Relaxed structures from a DFT study of Zr on Ga's site at the extrinsic stacking fault on (0001) in GaN (P63mc)

They can include metastable forms and reference structures, such as a clean host or a free molecule. Learned potentials proposed many of the starting structures, and made any amorphous part.

A guest at one site (Ga131N132Zr, charge +1), relaxed in r2SCAN:
264
Lattice="9.551 -5.5143 0 0 11.0286 0 0 0 28.5262" pbc="T T T"
N 4.776 -2.757 1.947
N 7.96 -2.757 1.947
N 0 0 1.948
N 3.184 0 1.948
N 6.368 0 1.947
N 1.592 2.757 1.948
N 4.775 2.757 1.946
N 7.959 2.757 1.947
N 0.001 5.514 1.947
N 3.184 5.514 1.947
N 6.368 5.514 1.947
N 1.592 8.272 1.947
Ga 6.368 -3.676 2.579
Ga 1.592 -0.919 2.581
Ga 4.776 -0.919 2.581
Ga 7.96 -0.919 2.579
Ga 0 1.838 2.581
Ga 3.184 1.838 2.581
Ga 6.367 1.838 2.579
Ga 1.592 4.595 2.581
Ga 4.776 4.595 2.579
Ga 7.959 4.595 2.581
Ga 0 7.353 2.579
Ga 3.184 7.353 2.579
N 6.368 -3.676 4.534
N 1.592 -0.919 4.538
N 4.776 -0.919 4.537
N 7.96 -0.92 4.534
N 0 1.838 4.538
N 3.184 1.838 4.538
N 6.367 1.838 4.534
N 1.592 4.596 4.537
N 4.775 4.595 4.534
N 7.959 4.595 4.537
N 0.001 7.353 4.534
N 3.184 7.353 4.534
Ga 7.959 -2.757 5.166
Ga 0 0 5.167
Ga 3.185 0 5.167
Ga 6.369 0 5.165
Ga 1.592 2.758 5.167
Ga 4.777 2.758 5.166
Ga 7.959 2.755 5.165
Ga -0.001 5.516 5.165
Ga 3.185 5.516 5.165
Ga 6.366 5.515 5.165
Ga 1.592 8.271 5.166
Ga 4.776 8.27 5.165
N 7.959 -2.757 7.125
N 3.186 -0.001 7.128
N 6.372 0 7.122
N 9.549 0.003 7.122
N 1.592 2.76 7.128
N 4.777 2.757 7.125
N 7.958 2.753 7.122
N 3.186 5.518 7.122
N 6.364 5.514 7.122
N 9.549 5.513 7.128
N 1.592 8.271 7.125
N 4.778 8.268 7.122
Ga 9.549 -3.675 7.748
Ga 4.785 -0.924 7.742
Ga 3.186 1.839 7.748
Ga 1.592 4.606 7.742
Ga 7.95 4.59 7.742
Ga 1.592 10.107 7.748
Ga 7.962 -0.919 7.755
Ga 6.367 1.836 7.755
Ga 9.55 1.84 7.755
Ga 4.774 4.595 7.755
Ga 3.185 7.354 7.755
Ga 6.369 7.35 7.755
N 1.592 -0.917 9.717
N 4.794 -0.93 9.7
N 7.966 -0.921 9.716
N 0.002 1.837 9.717
N 3.182 1.837 9.717
N 6.363 1.834 9.716
N 9.55 1.844 9.716
N 1.592 4.616 9.7
N 4.77 4.593 9.716
N 7.942 4.585 9.7
N 6.372 7.348 9.716
N 3.186 7.359 9.716
Ga 7.958 -2.756 10.348
Ga 3.211 -0.015 10.296
Ga 6.376 -0.003 10.346
Ga 9.55 0.009 10.346
Ga 1.592 2.788 10.296
Ga 4.777 2.758 10.348
Ga 7.953 2.751 10.346
Ga 3.185 5.523 10.346
Ga 6.36 5.511 10.346
Ga 9.525 5.499 10.296
Ga 1.592 8.27 10.348
Ga 4.783 8.266 10.346
N 7.964 -2.76 12.311
N 3.269 -0.049 12.276
N 6.387 -0.009 12.307
N 9.549 0.021 12.306
N 7.942 2.745 12.306
N 4.772 2.755 12.311
N 1.592 2.855 12.277
N 3.186 5.535 12.307
N 6.349 5.506 12.306
N 9.467 5.465 12.277
N 1.592 8.276 12.312
N 4.793 8.259 12.306
Ga 6.37 -1.839 12.96
Ga 9.52 -1.791 12.961
Zr 1.592 0.919 12.952
Ga 4.833 0.923 12.961
Ga 7.96 0.919 12.96
Ga 9.526 3.625 12.961
Ga 3.216 3.724 12.961
Ga 6.366 3.675 12.96
Ga 1.592 6.436 12.96
Ga 4.776 6.433 12.96
Ga 7.902 6.437 12.961
Ga 3.209 9.139 12.961
N 7.959 -4.594 14.911
N 6.367 -1.838 14.91
N 9.55 -1.838 14.911
N 4.777 0.92 14.911
N 7.959 0.919 14.911
N 3.185 3.676 14.911
N 6.369 3.677 14.91
N 1.592 6.432 14.91
N 4.776 6.433 14.911
N 0.001 9.189 14.911
N 3.183 9.189 14.911
N 1.592 0.919 15.01
Ga 6.361 -3.673 15.567
Ga 9.517 -3.657 15.606
Ga 4.778 -0.92 15.565
Ga 7.953 -0.915 15.567
Ga 6.374 1.842 15.567
Ga 3.218 1.858 15.606
Ga 1.592 4.598 15.565
Ga 4.782 4.599 15.567
Ga 7.957 4.594 15.565
Ga 0 7.345 15.567
Ga 3.184 7.345 15.567
Ga 1.592 10.07 15.606
N 6.366 -3.675 17.511
N 9.544 -3.672 17.532
N 4.774 -0.918 17.509
N 7.958 -0.919 17.511
N 3.191 1.842 17.532
N 6.369 1.839 17.511
N 1.592 4.593 17.509
N 4.777 4.595 17.511
N 7.961 4.596 17.509
N 0.001 7.351 17.511
N 3.183 7.351 17.511
N 1.592 10.101 17.532
Ga 7.95 -2.752 18.176
Ga 3.187 -0.002 18.173
Ga 6.367 0.002 18.165
Ga 1.592 2.761 18.173
Ga 4.785 2.763 18.176
Ga 7.961 2.757 18.165
Ga -0.001 5.513 18.165
Ga 3.185 5.513 18.165
Ga 6.368 5.516 18.165
Ga 9.548 5.512 18.173
Ga 1.592 8.26 18.176
Ga 4.774 8.271 18.165
N 4.775 -2.757 20.107
N 7.957 -2.756 20.114
N 0 0 20.112
N 3.184 0 20.112
N 6.367 0 20.107
N 1.592 2.757 20.112
N 4.778 2.758 20.114
N 7.96 2.757 20.107
N 0 5.513 20.107
N 3.184 5.513 20.107
N 6.368 5.515 20.107
N 1.592 8.268 20.114
Ga 4.777 -0.92 20.758
Ga 7.959 -0.917 20.758
Ga -0.001 1.838 20.759
Ga 3.185 1.838 20.759
Ga 6.369 1.838 20.758
Ga 9.55 1.836 20.758
Ga 1.592 4.596 20.758
Ga 4.776 4.597 20.758
Ga 7.958 4.594 20.758
Ga 3.185 7.351 20.758
Ga 6.366 7.352 20.758
Ga 1.592 10.108 20.759
N 6.367 -3.677 22.702
N 1.592 -0.919 22.702
N 4.776 -0.919 22.702
N 7.959 -0.919 22.702
N 0 1.838 22.702
N 3.184 1.838 22.702
N 6.368 1.838 22.702
N 1.592 4.596 22.702
N 4.776 4.596 22.702
N 7.959 4.595 22.702
N 0 7.352 22.702
N 3.184 7.352 22.702
Ga 4.776 -2.757 23.347
Ga 7.959 -2.757 23.346
Ga 0 0 23.346
Ga 3.184 0 23.346
Ga 6.368 0 23.347
Ga 1.592 2.757 23.346
Ga 4.776 2.757 23.346
Ga 7.959 2.757 23.347
Ga 0 5.514 23.347
Ga 3.184 5.514 23.347
Ga 6.368 5.514 23.347
Ga 1.592 8.271 23.346
N 4.776 -2.757 25.293
N 7.959 -2.757 25.293
N 0 0 25.293
N 3.184 0 25.293
N 6.367 0 25.293
N 1.592 2.757 25.293
N 4.776 2.757 25.293
N 7.959 2.757 25.293
N 0 5.514 25.293
N 3.184 5.514 25.293
N 6.368 5.514 25.293
N 1.592 8.271 25.293
Ga 6.368 -3.676 25.934
Ga 1.592 -0.919 25.934
Ga 4.776 -0.919 25.934
Ga 7.959 -0.919 25.934
Ga 0 1.838 25.934
Ga 3.184 1.838 25.934
Ga 6.368 1.838 25.934
Ga 1.592 4.595 25.934
Ga 4.776 4.595 25.934
Ga 7.96 4.595 25.934
Ga 0 7.352 25.934
Ga 3.184 7.352 25.934
N 6.368 -3.676 27.883
N 1.592 -0.919 27.883
N 4.776 -0.919 27.883
N 7.959 -0.919 27.883
N 0 1.838 27.883
N 3.184 1.838 27.883
N 6.368 1.838 27.883
N 1.592 4.595 27.883
N 4.776 4.595 27.883
N 7.96 4.595 27.883
N 0 7.352 27.883
N 3.184 7.352 27.883
Ga 4.776 -2.757 28.52
Ga 7.96 -2.757 28.52
Ga 0 0 28.521
Ga 3.184 0 28.521
Ga 6.368 0 28.52
Ga 1.592 2.757 28.521
Ga 4.775 2.757 28.52
Ga 7.959 2.757 28.52
Ga 0 5.514 28.52
Ga 3.184 5.514 28.52
Ga 6.368 5.514 28.52
Ga 1.592 8.272 28.52

A guest at one site (Ga131N132Zr, charge +1), relaxed in r2SCAN:
264
Lattice="9.551 -5.5143 0 0 11.0286 0 0 0 28.5262" pbc="T T T"
Ga 4.776 -2.758 0
Ga 7.96 -2.758 0
Ga 0.001 -0.001 0
Ga 3.184 -0.001 0
Ga 6.368 -0.001 0
Ga 1.592 2.756 0
Ga 4.776 2.756 0
Ga 7.96 2.756 0
Ga 0.001 5.514 0
Ga 3.184 5.514 0
Ga 6.368 5.514 0
Ga 1.592 8.271 0
N 4.776 -2.757 1.949
N 7.96 -2.758 1.949
N 0.001 0 1.949
N 3.185 0 1.949
N 6.368 0 1.949
N 1.593 2.757 1.949
N 4.776 2.757 1.949
N 7.96 2.757 1.949
N 0.001 5.514 1.949
N 3.185 5.514 1.949
N 6.368 5.514 1.949
N 1.593 8.271 1.949
Ga 6.368 -3.677 2.586
Ga 1.593 -0.919 2.586
Ga 4.777 -0.919 2.586
Ga 7.96 -0.919 2.586
Ga 0.001 1.838 2.586
Ga 3.185 1.838 2.586
Ga 6.368 1.838 2.586
Ga 1.593 4.595 2.586
Ga 4.776 4.595 2.586
Ga 7.96 4.595 2.586
Ga 0.001 7.352 2.586
Ga 3.185 7.352 2.586
N 6.369 -3.676 4.538
N 1.593 -0.919 4.539
N 4.777 -0.919 4.539
N 7.961 -0.919 4.539
N 0.001 1.838 4.539
N 3.185 1.838 4.539
N 6.369 1.838 4.539
N 1.593 4.595 4.539
N 4.777 4.595 4.539
N 7.96 4.595 4.539
N 0.001 7.352 4.538
N 3.185 7.353 4.539
Ga 4.777 -2.757 5.172
Ga 7.96 -2.758 5.172
Ga 0.001 0 5.172
Ga 3.185 0 5.172
Ga 6.369 0 5.172
Ga 1.593 2.757 5.172
Ga 4.777 2.757 5.172
Ga 7.961 2.757 5.172
Ga 0.002 5.515 5.172
Ga 3.185 5.515 5.172
Ga 6.368 5.515 5.172
Ga 1.593 8.271 5.172
N 4.778 -2.757 7.127
N 7.96 -2.758 7.127
N 0 -0.001 7.128
N 3.185 0 7.128
N 6.37 -0.001 7.128
N 1.593 2.757 7.128
N 4.777 2.757 7.128
N 7.961 2.756 7.127
N 0.002 5.515 7.127
N 3.185 5.516 7.128
N 6.368 5.515 7.127
N 1.592 8.272 7.127
Ga 6.369 -3.676 7.76
Ga 1.593 -0.92 7.757
Ga 4.778 -0.92 7.757
Ga 7.963 -0.921 7.756
Ga 0.001 1.838 7.757
Ga 3.185 1.838 7.757
Ga 6.369 1.838 7.757
Ga 1.593 4.596 7.757
Ga 4.777 4.596 7.757
Ga 7.958 4.594 7.756
Ga 0.002 7.352 7.76
Ga 3.185 7.355 7.756
N 6.369 -3.676 9.719
N 1.592 -0.918 9.716
N 4.778 -0.918 9.716
N 7.967 -0.923 9.713
N 0.002 1.837 9.716
N 3.185 1.838 9.717
N 6.369 1.837 9.716
N 1.595 4.596 9.716
N 4.776 4.596 9.716
N 7.954 4.592 9.713
N 0.002 7.353 9.719
N 3.185 7.36 9.713
Ga 4.778 -2.755 10.346
Ga 7.962 -2.759 10.346
Ga 3.185 -0.002 10.337
Ga 6.377 -0.005 10.332
Ga 1.592 2.758 10.337
Ga 4.778 2.758 10.337
Ga 7.959 2.756 10.346
Ga 0.004 5.514 10.346
Ga 3.185 5.524 10.332
Ga 6.367 5.514 10.346
Ga 9.544 5.51 10.332
Ga 1.592 8.274 10.346
N 4.778 -2.751 12.309
N 7.965 -2.761 12.309
N 3.185 0.002 12.309
N 6.386 -0.01 12.293
N 1.595 2.756 12.309
N 4.775 2.756 12.309
N 7.956 2.753 12.309
N 0.007 5.512 12.309
N 3.185 5.534 12.293
N 6.362 5.512 12.31
N 9.535 5.504 12.293
N 1.592 8.278 12.31
Ga 3.185 -1.839 12.944
Ga 6.375 -1.844 12.942
Ga 1.566 0.904 12.892
Ga 4.803 0.904 12.892
Ga 7.968 0.916 12.942
Ga 0 3.677 12.944
Ga 3.185 3.707 12.893
Ga 6.369 3.677 12.944
Ga 9.545 3.671 12.942
Ga 1.592 6.442 12.942
Ga 4.778 6.442 12.942
Ga 7.952 6.43 12.942
N 6.385 -1.851 14.902
N 3.184 -1.834 14.908
N 1.508 0.87 14.872
N 4.861 0.87 14.872
N 7.979 0.91 14.902
N 0.005 3.673 14.908
N 6.364 3.673 14.908
N 9.534 3.664 14.902
N 3.184 3.772 14.873
N 7.941 6.424 14.902
N 1.59 6.454 14.902
N 4.778 6.454 14.902
Zr 3.184 1.837 15.55
Ga 6.368 -3.677 15.555
Ga 9.494 -3.673 15.556
Ga 4.802 -0.971 15.556
Ga 7.962 -0.921 15.556
Ga 6.425 1.841 15.556
Ga 1.561 4.642 15.556
Ga 4.808 4.642 15.556
Ga 7.957 4.594 15.556
Ga 0.001 7.352 15.555
Ga 3.184 7.355 15.556
Ga 1.567 10.058 15.556
N 6.367 -3.677 17.506
N 4.776 -0.921 17.506
N 7.959 -0.919 17.506
N -0.001 1.838 17.506
N 6.368 1.838 17.506
N 1.591 4.595 17.506
N 4.776 4.595 17.506
N 7.96 4.595 17.506
N 0 7.352 17.506
N 3.184 7.351 17.506
N 1.592 10.108 17.506
N 3.184 1.838 17.607
Ga 7.953 -2.755 18.164
Ga 3.184 -0.041 18.203
Ga 6.37 -0.002 18.164
Ga 9.545 0.004 18.164
Ga 1.557 2.777 18.203
Ga 4.81 2.777 18.203
Ga 7.966 2.759 18.164
Ga 3.184 5.516 18.164
Ga 6.373 5.518 18.164
Ga 9.549 5.512 18.164
Ga 1.591 8.264 18.164
Ga 4.777 8.264 18.164
N 7.959 -2.758 20.106
N 0.001 0 20.106
N 3.184 -0.009 20.127
N 6.367 0 20.106
N 1.585 2.76 20.127
N 4.782 2.76 20.127
N 7.96 2.756 20.106
N 0 5.514 20.106
N 3.184 5.513 20.106
N 6.368 5.514 20.106
N 1.591 8.27 20.106
N 4.776 8.27 20.106
Ga 6.367 -3.677 20.758
Ga 9.543 -3.68 20.767
Ga 4.782 -0.925 20.767
Ga 7.96 -0.92 20.758
Ga 3.184 1.837 20.761
Ga 6.375 1.834 20.767
Ga 1.591 4.602 20.767
Ga 4.777 4.602 20.767
Ga 7.959 4.594 20.758
Ga 0 7.352 20.758
Ga 3.184 7.352 20.758
Ga 1.585 10.104 20.767
N 6.367 -3.677 22.7
N 9.549 -3.678 22.706
N 4.777 -0.921 22.706
N 7.959 -0.92 22.7
N 3.184 1.837 22.702
N 6.369 1.836 22.706
N 1.592 4.596 22.706
N 4.775 4.596 22.706
N 7.959 4.594 22.7
N 0 7.351 22.7
N 3.184 7.352 22.7
N 1.59 10.108 22.706
Ga 7.958 -2.757 23.351
Ga 3.184 -0.001 23.35
Ga 6.369 -0.002 23.353
Ga 9.55 0 23.351
Ga 1.591 2.756 23.35
Ga 4.776 2.756 23.35
Ga 7.96 2.757 23.351
Ga 3.184 5.515 23.353
Ga 6.369 5.514 23.351
Ga 9.549 5.512 23.353
Ga 1.592 8.269 23.351
Ga 4.776 8.269 23.351
N 7.959 -2.758 25.295
N 3.184 -0.001 25.294
N 6.368 -0.001 25.296
N 1.592 2.756 25.294
N 4.776 2.756 25.294
N 7.96 2.757 25.295
N 0 5.514 25.295
N 3.184 5.514 25.296
N 6.368 5.514 25.295
N 1.592 8.27 25.295
N 4.776 8.27 25.295
N 0 11.027 25.296
Ga 6.368 -3.677 25.94
Ga 1.592 -0.92 25.939
Ga 4.776 -0.92 25.939
Ga 7.96 -0.92 25.94
Ga 0 1.837 25.939
Ga 3.184 1.837 25.939
Ga 6.368 1.837 25.939
Ga 1.592 4.594 25.939
Ga 4.776 4.594 25.939
Ga 7.959 4.594 25.94
Ga 0 7.351 25.94
Ga 3.184 7.352 25.94
N 6.368 -3.677 27.886
N 1.592 -0.92 27.885
N 4.776 -0.92 27.885
N 7.96 -0.92 27.886
N 0.001 1.837 27.885
N 3.184 1.837 27.885
N 6.368 1.837 27.885
N 1.592 4.595 27.885
N 4.776 4.595 27.885
N 7.96 4.595 27.886
N 0.001 7.352 27.886
N 3.184 7.352 27.886

A guest at one site (Ga131N132Zr, charge +1), relaxed in r2SCAN:
264
Lattice="9.551 -5.5143 0 0 11.0286 0 0 0 28.5262" pbc="T T T"
N 4.776 -2.757 1.942
N 7.961 -2.758 1.948
N 3.182 -0.001 1.948
N 6.367 0 1.943
N 1.59 2.756 1.948
N 4.775 2.757 1.942
N 7.959 2.759 1.948
N 0 5.515 1.942
N 3.183 5.514 1.943
N 6.369 5.513 1.948
N 1.592 8.273 1.948
N 0 0 1.951
Ga 6.366 -3.676 2.574
Ga 1.59 -0.918 2.582
Ga 4.776 -0.92 2.574
Ga 7.959 -0.918 2.574
Ga 0 1.837 2.582
Ga 3.184 1.839 2.574
Ga 6.366 1.838 2.574
Ga 1.591 4.597 2.574
Ga 4.774 4.594 2.574
Ga 7.96 4.596 2.582
Ga 0 7.351 2.574
Ga 3.185 7.352 2.574
N 6.365 -3.675 4.531
N 1.59 -0.918 4.548
N 4.777 -0.92 4.531
N 7.959 -0.917 4.531
N 0 1.836 4.548
N 3.186 1.84 4.531
N 6.365 1.837 4.531
N 1.591 4.598 4.531
N 4.773 4.594 4.531
N 7.961 4.596 4.548
N 0 7.35 4.531
N 3.186 7.352 4.531
Ga 4.774 -2.756 5.164
Ga 7.952 -2.752 5.157
Ga 0 0 5.18
Ga 3.192 0.004 5.157
Ga 6.367 0 5.162
Ga 7.958 2.748 5.157
Ga 1.599 2.762 5.157
Ga 4.776 2.758 5.164
Ga 0 5.513 5.164
Ga 3.183 5.514 5.162
Ga 6.359 5.518 5.157
Ga 1.593 8.263 5.157
N 4.775 -2.757 7.124
N 7.947 -2.747 7.116
N 3.198 0.005 7.116
N 6.367 0 7.119
N 7.956 2.742 7.116
N 1.603 2.767 7.116
N 4.775 2.757 7.124
N 0 5.514 7.124
N 3.183 5.514 7.119
N 6.352 5.519 7.116
N 1.595 8.256 7.116
N 0 0 7.181
Ga 1.632 -0.942 7.712
Ga 0 1.885 7.713
Ga 7.919 4.572 7.713
Ga 6.364 -3.675 7.757
Ga 4.785 -0.922 7.757
Ga 7.956 -0.909 7.757
Ga 3.186 1.84 7.757
Ga 6.36 1.831 7.757
Ga 1.594 4.605 7.757
Ga 4.765 4.592 7.757
Ga 0 7.349 7.757
Ga 3.191 7.345 7.757
N 6.373 -3.68 9.717
N 1.692 -0.977 9.684
N 4.798 -0.928 9.714
N 7.955 -0.895 9.714
N 3.177 1.835 9.717
N 6.348 1.823 9.714
N 0 1.954 9.685
N 7.858 4.537 9.684
N 1.595 4.62 9.714
N 4.752 4.586 9.714
N 3.203 7.337 9.714
N 0 7.36 9.717
Zr 0 0 10.307
Ga 4.778 -2.759 10.363
Ga 7.925 -2.705 10.368
Ga 3.245 0.003 10.367
Ga 6.367 0 10.368
Ga 7.931 2.703 10.367
Ga 1.625 2.809 10.367
Ga 4.772 2.756 10.363
Ga 0 5.518 10.363
Ga 3.183 5.514 10.368
Ga 6.305 5.518 10.367
Ga 1.62 8.217 10.367
N 4.775 -2.757 12.314
N 7.957 -2.755 12.315
N 3.186 0.001 12.315
N 6.367 0 12.318
N 1.593 2.759 12.315
N 4.775 2.757 12.314
N 7.958 2.755 12.315
N 0 5.514 12.314
N 3.183 5.514 12.318
N 6.364 5.515 12.315
N 1.592 8.269 12.315
N 0 0 12.376
Ga 7.93 -4.579 12.999
Ga 3.186 -1.84 12.969
Ga 6.361 -1.834 12.973
Ga 1.62 0.936 12.999
Ga 4.781 0.923 12.973
Ga 7.959 0.912 12.973
Ga 0 3.68 12.969
Ga 3.19 3.68 12.973
Ga 6.364 3.675 12.969
Ga 1.591 6.426 12.973
Ga 4.769 6.437 12.973
Ga 0 9.158 12.999
N 7.954 -4.592 14.929
N 3.182 -1.838 14.913
N 6.366 -1.838 14.916
N 1.596 0.922 14.929
N 4.776 0.92 14.916
N 7.959 0.918 14.916
N 0 3.675 14.913
N 3.185 3.676 14.916
N 6.368 3.677 14.913
N 1.591 6.432 14.916
N 4.774 6.435 14.916
N 0 9.185 14.929
Ga 6.36 -3.672 15.575
Ga 1.594 -0.921 15.572
Ga 4.774 -0.918 15.567
Ga 7.958 -0.92 15.567
Ga 0 1.841 15.572
Ga 3.19 1.842 15.575
Ga 6.368 1.838 15.567
Ga 1.592 4.594 15.567
Ga 4.776 4.596 15.567
Ga 7.956 4.594 15.572
Ga 0 7.344 15.575
Ga 3.182 7.353 15.567
N 6.365 -3.675 17.517
N 1.592 -0.919 17.514
N 4.774 -0.919 17.512
N 7.959 -0.92 17.512
N 0 1.838 17.514
N 3.185 1.839 17.517
N 6.368 1.838 17.512
N 1.591 4.594 17.512
N 4.776 4.595 17.512
N 7.959 4.595 17.514
N 0 7.35 17.517
N 3.183 7.353 17.512
Ga 4.773 -2.756 18.164
Ga 7.958 -2.757 18.164
Ga 0 0 18.164
Ga 3.184 0 18.164
Ga 6.367 0 18.162
Ga 1.592 2.757 18.164
Ga 4.777 2.758 18.164
Ga 7.959 2.756 18.164
Ga 0 5.512 18.164
Ga 3.183 5.514 18.162
Ga 6.366 5.514 18.164
Ga 1.592 8.271 18.164
N 4.775 -2.757 20.109
N 7.959 -2.758 20.108
N 0 0 20.108
N 3.183 0 20.108
N 6.367 0 20.107
N 1.592 2.757 20.108
N 4.776 2.757 20.109
N 7.959 2.757 20.108
N 0 5.513 20.109
N 3.183 5.514 20.107
N 6.367 5.514 20.108
N 1.591 8.271 20.108
Ga 6.367 -3.676 20.752
Ga 1.592 -0.919 20.753
Ga 4.775 -0.919 20.753
Ga 7.959 -0.919 20.753
Ga 0 1.838 20.753
Ga 3.184 1.838 20.753
Ga 6.367 1.837 20.753
Ga 1.592 4.595 20.753
Ga 4.775 4.595 20.753
Ga 7.959 4.595 20.753
Ga 0 7.352 20.752
Ga 3.183 7.352 20.753
N 6.367 -3.677 22.7
N 1.592 -0.919 22.7
N 4.775 -0.919 22.7
N 7.959 -0.919 22.7
N 0 1.838 22.7
N 3.184 1.838 22.7
N 6.367 1.838 22.7
N 1.592 4.595 22.7
N 4.775 4.595 22.7
N 7.959 4.595 22.7
N 0 7.352 22.7
N 3.183 7.352 22.7
Ga 4.775 -2.758 23.341
Ga 7.959 -2.758 23.341
Ga 0 0 23.341
Ga 3.183 0 23.341
Ga 6.367 0 23.341
Ga 1.592 2.757 23.341
Ga 4.775 2.757 23.341
Ga 7.959 2.757 23.341
Ga 0 5.514 23.341
Ga 3.183 5.514 23.341
Ga 6.367 5.514 23.341
Ga 1.591 8.271 23.341
N 4.775 -2.758 25.292
N 7.959 -2.758 25.291
N 0 0 25.292
N 3.183 0 25.291
N 6.367 0 25.291
N 1.591 2.756 25.291
N 4.775 2.757 25.292
N 7.959 2.757 25.291
N 0 5.514 25.292
N 3.183 5.514 25.291
N 6.368 5.514 25.291
N 1.591 8.271 25.291
Ga 6.367 -3.677 25.929
Ga 1.591 -0.919 25.929
Ga 4.775 -0.919 25.928
Ga 7.959 -0.92 25.928
Ga 0 1.837 25.929
Ga 3.183 1.838 25.929
Ga 6.368 1.838 25.928
Ga 1.592 4.595 25.928
Ga 4.776 4.595 25.928
Ga 7.959 4.595 25.929
Ga 0 7.352 25.929
Ga 3.183 7.352 25.928
N 6.368 -3.677 27.883
N 1.591 -0.919 27.883
N 4.775 -0.919 27.881
N 7.959 -0.92 27.881
N 0 1.837 27.883
N 3.183 1.837 27.883
N 6.368 1.838 27.881
N 1.592 4.594 27.881
N 4.776 4.595 27.881
N 7.96 4.595 27.883
N 0 7.353 27.883
N 3.183 7.353 27.881
Ga 4.775 -2.757 28.514
Ga 7.96 -2.758 28.517
Ga 0 0 28.519
Ga 3.183 -0.001 28.517
Ga 6.367 0 28.514
Ga 1.591 2.757 28.517
Ga 4.775 2.757 28.514
Ga 7.959 2.758 28.517
Ga 0 5.514 28.514
Ga 3.183 5.514 28.514
Ga 6.368 5.514 28.517
Ga 1.592 8.272 28.517
